Relaxed surfaces of Ta5Ge3 (P63/mcm)

Miller indices refer to the conventional cell with roughly a = 7.7 Å, c = 5.3 Å. A slab's termination, or an adsorbate's site, needn't be the most stable one. Unless it was free, the lattice is the bulk crystal's, which may come from another functional.

A (10-12) slab (30 Ge and 50 Ta atoms), relaxed in r2SCAN with the first 28 atoms held:
80
Lattice="7.6095 0 0 0 14.2042 0 0 0 26.6755" pbc="T T F"
Ta 3.805 5.987 11.29
Ta 0 13.09 11.29
Ta 0.911 1.992 11.469
Ta 2.894 9.094 11.469
Ge 6.102 1.033 11.854
Ge 5.312 8.135 11.854
Ge 1.508 6.866 12.364
Ge 2.297 13.968 12.364
Ta 6.699 5.907 12.75
Ta 4.715 13.009 12.75
Ta 3.805 1.911 12.928
Ta 0 9.013 12.928
Ta 1.822 4.443 13.338
Ge 4.594 4.443 13.338
Ta 1.983 11.545 13.338
Ge 6.82 11.545 13.338
Ta 3.805 6.975 13.747
Ta 0 14.077 13.747
Ta 6.699 2.979 13.926
Ta 4.715 10.081 13.926
Ge 1.508 2.02 14.311
Ge 2.297 9.122 14.311
Ge 5.312 0.751 14.821
Ge 6.102 7.853 14.821
Ta 0.911 6.894 15.207
Ta 2.894 13.996 15.207
Ta 3.805 2.898 15.385
Ta 0 10 15.385
Ge 1.503 4.791 7.554
Ge 2.301 11.893 7.554
Ge 4.643 2.28 8.061
Ta 7.415 6.813 8.075
Ge 6.771 9.382 8.061
Ta 4 13.915 8.075
Ta 6.909 3.68 8.545
Ta 4.505 10.782 8.545
Ta 1.912 2.432 8.718
Ta 1.893 9.535 8.718
Ta 3.924 4.761 8.816
Ta 7.49 11.863 8.816
Ge 2.346 6.943 8.865
Ge 1.458 14.045 8.865
Ta 6.725 0.994 9.237
Ta 4.69 8.096 9.237
Ge 6.078 5.829 9.986
Ge 5.336 12.931 9.986
Ta 3.767 0.876 10.428
Ta 0.98 5.018 10.401
Ta 0.038 7.978 10.428
Ta 2.825 12.12 10.401
Ge 3.023 3.463 10.935
Ge 0.782 10.565 10.935
Ta 5.705 3.438 11.006
Ta 5.709 10.54 11.006
Ge 3.023 5.423 15.74
Ta 5.705 5.448 15.67
Ge 0.782 12.525 15.74
Ta 5.709 12.55 15.67
Ta 0.038 0.908 16.248
Ta 3.767 8.01 16.248
Ta 0.98 3.868 16.274
Ta 2.825 10.97 16.274
Ge 6.078 3.056 16.689
Ge 5.336 10.158 16.689
Ta 4.69 0.789 17.439
Ta 6.725 7.891 17.439
Ge 2.346 1.942 17.811
Ge 1.458 9.045 17.811
Ta 3.924 4.125 17.86
Ta 7.49 11.227 17.86
Ta 1.912 6.453 17.958
Ta 1.893 13.555 17.958
Ta 6.909 5.206 18.13
Ta 4.505 12.308 18.13
Ta 7.415 2.073 18.6
Ge 4.643 6.606 18.614
Ta 4 9.175 18.6
Ge 6.771 13.708 18.614
Ge 1.503 4.095 19.121
Ge 2.301 11.197 19.121

A (21-30) slab (30 Ge and 50 Ta atoms), relaxed in r2SCAN with the first 32 atoms held:
80
Lattice="5.296 0 0 0 20.1327 0 0 0 28.8111" pbc="T T F"
Ge 3.972 10.908 12.432
Ge 3.972 14.95 12.385
Ta 3.972 3.159 12.511
Ta 3.972 8.284 12.617
Ta 0 17.257 12.745
Ta 2.648 17.257 12.745
Ge 1.324 4.287 12.902
Ta 3.972 0.061 13.107
Ta 1.324 10.005 13.213
Ge 3.972 5.779 13.419
Ta 0 12.942 13.575
Ta 2.648 12.942 13.575
Ta 1.324 1.782 13.703
Ta 1.324 6.907 13.809
Ge 1.324 15.249 13.935
Ge 1.324 19.291 13.889
Ge 3.972 2.008 14.876
Ge 3.972 18.098 14.922
Ta 3.972 10.349 15.002
Ta 3.972 15.474 15.108
Ta 0 4.314 15.236
Ta 2.648 4.314 15.236
Ge 1.324 11.477 15.393
Ta 3.972 7.251 15.598
Ta 1.324 17.196 15.704
Ge 3.972 12.969 15.909
Ta 0 0 16.066
Ta 2.648 0 16.066
Ta 1.324 8.973 16.194
Ta 1.324 14.097 16.3
Ge 1.324 2.306 16.426
Ge 1.324 6.349 16.38
Ge 3.972 16.686 7.386
Ta 3.972 14.239 8.309
Ta 1.324 15.806 8.317
Ge 3.972 11.63 8.35
Ta 2.656 18.732 8.602
Ta 5.288 18.732 8.602
Ge 1.324 0.929 8.771
Ta 1.324 12.773 8.893
Ta 3.972 1.043 9.8
Ge 3.972 3.641 9.844
Ge 3.972 7.758 9.962
Ta 3.972 16.273 10.129
Ta 2.659 10.146 10.208
Ta 5.285 10.146 10.208
Ge 1.324 17.361 10.43
Ta 1.324 2.734 10.736
Ta 3.972 12.979 10.737
Ta 1.324 14.724 10.913
Ge 3.972 18.841 10.926
Ta 2.666 5.626 11.064
Ta 5.278 5.626 11.064
Ge 1.324 8.003 11.228
Ta 1.324 20.071 11.315
Ge 1.324 12.103 11.408
Ge 3.972 5.154 17.403
Ta 3.972 17.319 17.496
Ge 3.972 9.254 17.583
Ta 0.018 11.63 17.747
Ta 2.63 11.63 17.747
Ta 3.972 2.532 17.898
Ge 1.324 18.548 17.885
Ta 1.324 4.278 18.074
Ta 3.972 14.523 18.075
Ge 3.972 20.028 18.381
Ta 0.011 7.11 18.603
Ta 2.637 7.11 18.603
Ta 1.324 0.983 18.682
Ge 1.324 9.498 18.849
Ge 1.324 13.616 18.967
Ta 1.324 16.214 19.011
Ta 3.972 4.483 19.918
Ge 3.972 16.327 20.04
Ta 0.008 18.658 20.21
Ta 2.64 18.658 20.21
Ta 3.972 1.45 20.494
Ta 1.324 3.018 20.502
Ge 1.324 5.626 20.461
Ge 1.324 0.571 21.425

A (10-10) slab (12 Ge and 20 Ta atoms), relaxed in r2SCAN with the first 12 atoms held:
32
Lattice="5.296 0 0 0 7.6095 0 0 0 26.7126" pbc="T T F"
Ta 3.972 2.894 11.639
Ta 1.324 4.715 11.639
Ta 0 0 12.258
Ta 2.648 0 12.258
Ge 1.324 2.297 12.673
Ge 3.972 5.312 12.673
Ge 3.972 1.508 14.04
Ge 1.324 6.102 14.04
Ta 0 3.805 14.455
Ta 2.648 3.805 14.455
Ta 1.324 0.911 15.074
Ta 3.972 6.699 15.074
Ge 1.324 2.281 7.279
Ge 3.972 5.328 7.279
Ta 0 0 7.866
Ta 2.648 0 7.866
Ta 3.972 2.869 8.348
Ta 1.324 4.74 8.348
Ge 3.972 0.775 10.019
Ta 1.324 2.288 10.008
Ta 3.972 5.322 10.008
Ge 1.324 6.834 10.019
Ta 3.972 1.517 16.705
Ge 1.324 3.03 16.693
Ge 3.972 4.58 16.693
Ta 1.324 6.092 16.705
Ta 1.324 0.936 18.365
Ta 3.972 6.674 18.365
Ta 0 3.805 18.847
Ta 2.648 3.805 18.847
Ge 3.972 1.524 19.433
Ge 1.324 6.086 19.433

A (11-21) slab (24 Ge and 40 Ta atoms), relaxed in r2SCAN with the first 24 atoms held:
64
Lattice="9.271 0 0 -0.0976 9.2705 0 0 0 27.2599" pbc="T T F"
Ge 7.769 4.139 11.633
Ge 4.057 7.812 11.633
Ge 8.044 8.129 11.954
Ta 7.661 1.496 12.085
Ta 1.415 7.676 12.085
Ge 1.032 1.042 12.216
Ge 5.019 1.36 12.537
Ge 1.307 5.033 12.537
Ta 3.034 3.066 12.792
Ta 9.173 3.024 13.63
Ta 6.042 3.863 13.597
Ta 3.799 6.082 13.597
Ta 2.928 9.205 13.63
Ta 8.302 6.147 13.663
Ta 6.059 8.366 13.663
Ta 9.067 9.163 14.468
Ge 7.18 1.599 14.723
Ge 1.523 7.196 14.723
Ge 1.896 1.916 15.044
Ta 4.538 1.463 15.175
Ta 1.415 4.553 15.175
Ge 4.057 4.1 15.306
Ge 8.044 4.417 15.627
Ge 4.332 8.09 15.627
Ta 3.034 5.964 7.695
Ta 2.601 0.219 7.844
Ta 0.673 2.096 8.122
Ge 0.918 4.744 8.377
Ge 4.916 1.213 8.511
Ge 5.141 5.074 8.817
Ta 3.128 3.131 8.891
Ta 7.685 4.456 9.045
Ge 7.161 7.205 9.047
Ta 4.484 7.731 8.981
Ge 7.548 1.878 9.219
Ge 1.743 7.551 9.311
Ta 0.052 0.068 9.875
Ta 2.967 0.805 10.433
Ta 3.006 5.465 10.549
Ta 9.125 6.134 10.521
Ta 6.089 9.225 10.51
Ta 5.439 3.05 10.567
Ta 0.775 3.097 10.606
Ta 6.035 6.107 11.453
Ta 6.066 6.122 15.807
Ta 2.976 6.095 16.739
Ta 9.096 6.765 16.711
Ta 2.055 9.132 16.654
Ta 6.662 9.18 16.693
Ta 9.232 2.154 16.827
Ta 6.013 3.005 16.75
Ta 2.875 2.89 17.385
Ge 1.087 4.678 17.949
Ge 4.65 1.081 18.041
Ge 4.94 5.024 18.213
Ta 4.416 7.773 18.215
Ta 7.618 4.498 18.279
Ge 6.96 7.155 18.443
Ta 8.974 9.099 18.369
Ge 7.283 1.746 18.749
Ge 1.913 7.485 18.883
Ta 2.255 0.863 19.138
Ta 0.326 2.74 19.416
Ta 9.067 6.265 19.565

A (21-31) slab (30 Ge and 50 Ta atoms), relaxed in r2SCAN with the first 24 atoms held:
80
Lattice="9.271 0 0 2.9277 12.7091 0 0 0 25.5104" pbc="T T F"
Ta 10.686 8.573 10.877
Ta 3.017 1.525 11.017
Ta 6.148 0.719 11.253
Ge 7.769 5.032 11.299
Ge 10.578 6.119 11.958
Ta 2.928 10.431 12.004
Ta 6.059 9.626 12.24
Ta 7.661 2.578 12.38
Ge 1.032 2.17 12.617
Ta 3.034 4.273 12.683
Ta 3.799 7.394 12.731
Ge 7.082 12.312 12.659
Ta 8.302 7.473 12.779
Ta 9.067 10.594 12.827
Ge 5.019 2.556 12.851
Ge 11.07 12.697 12.893
Ta 4.44 12.29 13.131
Ta 6.042 5.242 13.271
Ta 9.173 4.436 13.507
Ge 10.794 8.748 13.553
Ge 4.332 9.836 14.212
Ta 3.025 1.439 14.258
Ta 6.157 0.633 14.494
Ta 10.686 6.295 14.633
Ge 7.602 11.607 7.357
Ta 6.18 2.781 7.638
Ge 7.374 7.594 7.851
Ta 4.677 7.617 7.992
Ge 10.329 4.783 8.058
Ge 4.889 5.045 8.124
Ta 9.64 2.176 8.222
Ge 2.054 8.094 8.198
Ta 9.233 9.734 8.43
Ta 5.201 12.643 8.382
Ta 7.13 0.151 8.465
Ta 7.631 4.897 8.577
Ge 4.624 1.137 8.804
Ta 3.071 3.24 8.907
Ta 6.059 9.782 8.85
Ta 3.037 10.622 8.936
Ta 9.264 6.747 9.59
Ge 7.513 2.511 9.778
Ta 2.958 6.001 9.837
Ta 7.602 11.508 10.131
Ta 6.075 6.851 10.298
Ta 9.257 0.483 10.399
Ge 4.109 8.591 10.399
Ge 10.211 11.166 10.445
Ta 9.926 3.667 10.515
Ge 7.979 8.899 10.622
Ta 5.229 4.089 10.704
Ge 4.982 11.513 10.659
Ta 6.872 10.779 14.806
Ge 7.119 3.354 14.851
Ge 4.122 5.968 14.888
Ta 11.446 11.2 14.995
Ta 9.188 1.676 15.111
Ge 1.891 3.702 15.065
Ge 7.992 6.276 15.111
Ta 6.026 8.016 15.213
Ta 4.499 3.36 15.38
Ta 9.143 8.867 15.674
Ge 4.588 12.357 15.733
Ta 2.837 8.12 15.92
Ta 9.065 4.245 16.575
Ta 9.03 11.627 16.604
Ge 4.55 1.022 16.707
Ta 6.042 5.086 16.66
Ta 4.47 9.97 16.934
Ta 2.043 2.007 17.046
Ta 6.9 2.225 17.128
Ta 2.868 5.133 17.08
Ge 10.048 6.773 17.312
Ta 11.732 12.692 17.289
Ge 7.212 9.822 17.386
Ta 7.425 7.25 17.519
Ge 11.043 10.084 17.452
Ge 4.728 7.274 17.659
Ta 5.921 12.086 17.872
Ge 4.499 3.26 18.154

A (11-22) slab (30 Ge and 50 Ta atoms), relaxed in r2SCAN with the first 22 atoms held:
80
Lattice="9.271 0 0 0 13.18 0 0 0 24.8652" pbc="T T F"
Ta 1.406 5.013 10.826
Ta 1.406 8.167 10.826
Ge 5.942 6.59 10.895
Ge 0.011 0 11.797
Ta 4.547 1.577 11.866
Ta 4.547 11.602 11.866
Ge 8.692 3.979 12.207
Ge 8.692 9.201 12.207
Ta 1.415 2.197 12.433
Ta 6.051 4.393 12.433
Ta 8.435 6.59 12.386
Ta 6.051 8.787 12.433
Ta 1.415 10.983 12.433
Ta 3.666 6.59 12.479
Ge 3.409 3.979 12.658
Ge 3.409 9.201 12.658
Ta 7.554 1.577 12.999
Ta 7.554 11.602 12.999
Ge 2.819 0 13.068
Ta 1.424 5.013 14.04
Ge 6.159 6.59 13.97
Ta 1.424 8.167 14.04
Ge 5.586 4.031 7.638
Ge 5.586 9.148 7.638
Ge 6.211 0 7.67
Ta 1.638 1.526 7.949
Ta 1.638 11.654 7.949
Ge 0.327 3.988 7.989
Ge 0.327 9.192 7.989
Ta 7.532 2.318 8.081
Ta 2.976 4.265 8.092
Ta 2.976 8.915 8.092
Ta 7.532 10.862 8.081
Ta 5.426 6.59 8.312
Ge 8.796 0 8.374
Ta 4.547 1.707 8.782
Ta 0.532 6.59 8.76
Ta 4.547 11.473 8.782
Ta 7.565 4.954 9.524
Ge 3.075 6.59 9.455
Ta 7.565 8.226 9.524
Ta 2.244 0 10.224
Ta 9.168 2.17 10.192
Ge 2.566 2.655 10.165
Ta 4.529 4.436 10.215
Ta 4.529 8.743 10.215
Ge 2.566 10.525 10.165
Ta 9.168 11.01 10.192
Ta 6.802 0 10.537
Ge 6.528 2.624 10.491
Ge 6.528 10.556 10.491
Ta 5.299 0 14.328
Ge 5.573 2.624 14.374
Ge 5.573 10.556 14.374
Ta 0.586 0 14.641
Ta 2.933 2.17 14.673
Ge 0.264 2.655 14.7
Ta 7.572 4.436 14.65
Ta 7.572 8.743 14.65
Ge 0.264 10.525 14.7
Ta 2.933 11.01 14.673
Ta 4.537 4.954 15.341
Ta 4.537 8.226 15.341
Ge 9.026 6.59 15.41
Ta 7.554 1.707 16.083
Ta 2.298 6.59 16.105
Ta 7.554 11.473 16.083
Ge 3.305 0 16.491
Ta 6.675 6.59 16.553
Ta 4.569 2.318 16.784
Ta 9.125 4.265 16.773
Ta 9.125 8.915 16.773
Ta 4.569 10.862 16.784
Ta 1.192 1.526 16.916
Ge 2.503 3.988 16.876
Ge 2.503 9.192 16.876
Ta 1.192 11.654 16.916
Ge 5.89 0 17.195
Ge 6.515 4.031 17.227
Ge 6.515 9.148 17.227

A (10-11) slab (18 Ge and 30 Ta atoms), relaxed in r2SCAN with the first 18 atoms held:
48
Lattice="7.6095 0 0 3.8047 8.4543 0 0 0 27.1967" pbc="T T F"
Ta 6.699 6.235 11.49
Ta 4.715 1.899 11.578
Ge 9.117 5.429 12.138
Ta 7.609 3.211 12.222
Ta 1.983 0.669 12.566
Ge 6.82 0.669 12.566
Ta 3.805 6.582 12.91
Ge 5.312 4.363 12.995
Ta 2.894 3.557 13.642
Ta 8.52 7.894 13.554
Ge 6.102 7.088 14.202
Ta 7.609 4.869 14.286
Ta 5.626 2.328 14.63
Ge 8.399 2.328 14.63
Ta 3.805 8.24 14.974
Ge 9.907 6.022 15.059
Ta 2.894 1.098 15.619
Ta 4.715 5.216 15.706
Ge 1.526 1.593 7.697
Ge 2.987 5.536 8.046
Ta 3.748 8.087 8.225
Ta 8.271 7.014 8.255
Ge 5.349 1.125 8.731
Ta 3.385 3.006 8.736
Ta 5.754 5.957 8.84
Ta 8.51 4.62 9.58
Ge 6.034 3.59 9.85
Ta 3.015 0.253 9.936
Ta 7.704 1.554 10.096
Ge 4.568 7.53 10.62
Ta 9.474 7.498 10.566
Ta 3.828 4.923 10.736
Ge 2.305 2.769 11.056
Ge 5.305 0.228 16.14
Ta 7.587 6.528 16.461
Ge 6.846 3.921 16.577
Ta 1.94 3.953 16.63
Ta 7.515 1.442 17.1
Ta 4.594 2.743 17.261
Ge 5.38 7.861 17.347
Ta 10.513 6.83 17.617
Ta 5.66 5.494 18.357
Ge 2.26 1.872 18.466
Ta 8.029 8.445 18.461
Ta 3.143 4.437 18.942
Ta 7.667 3.364 18.972
Ge 8.427 5.915 19.15
Ge 6.083 1.404 19.499

A (31-40) slab (36 Ge and 60 Ta atoms), relaxed in r2SCAN with the first 46 atoms held:
96
Lattice="5.296 0 0 0 27.4363 0 0 0 28.3842" pbc="T T F"
Ge 1.324 20.069 11.796
Ta 3.972 3.879 11.888
Ta 1.324 10.76 11.966
Ta 0 13.718 12.06
Ta 2.648 13.718 12.06
Ge 1.324 5.038 12.175
Ge 1.324 16.048 12.209
Ge 3.972 22.996 12.52
Ge 3.972 6.57 12.554
Ta 0 25.326 12.669
Ta 2.648 25.326 12.669
Ta 3.972 0.847 12.763
Ta 1.324 7.729 12.841
Ge 3.972 18.975 12.933
Ta 1.324 2.616 13.201
Ta 3.972 16.379 13.356
Ge 1.324 0.02 13.623
Ta 3.972 11.265 13.716
Ta 1.324 18.147 13.793
Ta 0 21.105 13.887
Ta 2.648 21.105 13.887
Ge 1.324 12.424 14.002
Ge 1.324 23.434 14.037
Ge 3.972 2.947 14.347
Ge 3.972 13.957 14.382
Ta 0 5.276 14.497
Ta 2.648 5.276 14.497
Ta 3.972 8.234 14.591
Ta 1.324 15.116 14.668
Ge 3.972 26.361 14.761
Ta 1.324 10.002 15.028
Ta 3.972 23.765 15.184
Ge 1.324 7.406 15.451
Ta 3.972 18.652 15.543
Ta 1.324 25.534 15.621
Ta 0 1.055 15.715
Ta 2.648 1.055 15.715
Ge 1.324 19.811 15.83
Ge 1.324 3.385 15.864
Ge 3.972 10.333 16.175
Ge 3.972 21.344 16.209
Ta 0 12.663 16.324
Ta 2.648 12.663 16.324
Ta 3.972 15.621 16.418
Ta 1.324 22.502 16.496
Ge 3.972 6.312 16.589
Ge 3.972 24.297 7.393
Ge 1.324 1.355 8.354
Ta 1.324 23.49 8.397
Ta 2.655 26.452 8.407
Ta 5.289 26.452 8.407
Ta 3.972 21.935 8.528
Ge 3.972 19.337 8.802
Ge 3.972 4.209 9.177
Ta 1.324 20.528 9.234
Ta 3.972 1.587 9.381
Ta 1.324 3.332 10.133
Ta 3.972 24.13 10.16
Ta 2.659 6.302 10.269
Ta 5.285 6.302 10.269
Ge 1.324 8.651 10.296
Ge 1.324 25.242 10.354
Ge 3.972 15.642 10.717
Ge 3.972 26.771 10.704
Ta 2.661 18.013 10.787
Ta 5.283 18.013 10.787
Ta 1.324 0.635 10.992
Ge 3.972 11.531 11.054
Ta 3.972 20.887 11.058
Ta 1.324 22.644 11.075
Ta 3.972 8.881 11.306
Ta 1.324 17.5 17.078
Ta 3.972 3.737 17.309
Ta 1.324 5.494 17.326
Ge 1.324 14.85 17.33
Ta 3.972 25.746 17.392
Ta 0.013 8.368 17.598
Ta 2.635 8.368 17.598
Ge 1.324 10.739 17.667
Ge 1.324 27.046 17.68
Ge 3.972 1.139 18.031
Ge 3.972 17.73 18.088
Ta 0.011 20.079 18.115
Ta 2.637 20.079 18.115
Ta 1.324 2.251 18.224
Ta 3.972 23.049 18.251
Ta 1.324 24.794 19.003
Ta 3.972 5.853 19.15
Ge 1.324 22.172 19.207
Ge 1.324 7.044 19.582
Ta 1.324 4.446 19.856
Ta 3.972 2.891 19.987
Ge 3.972 25.026 20.03
Ta 0.007 27.366 19.978
Ta 2.641 27.366 19.978
Ge 1.324 2.084 20.991
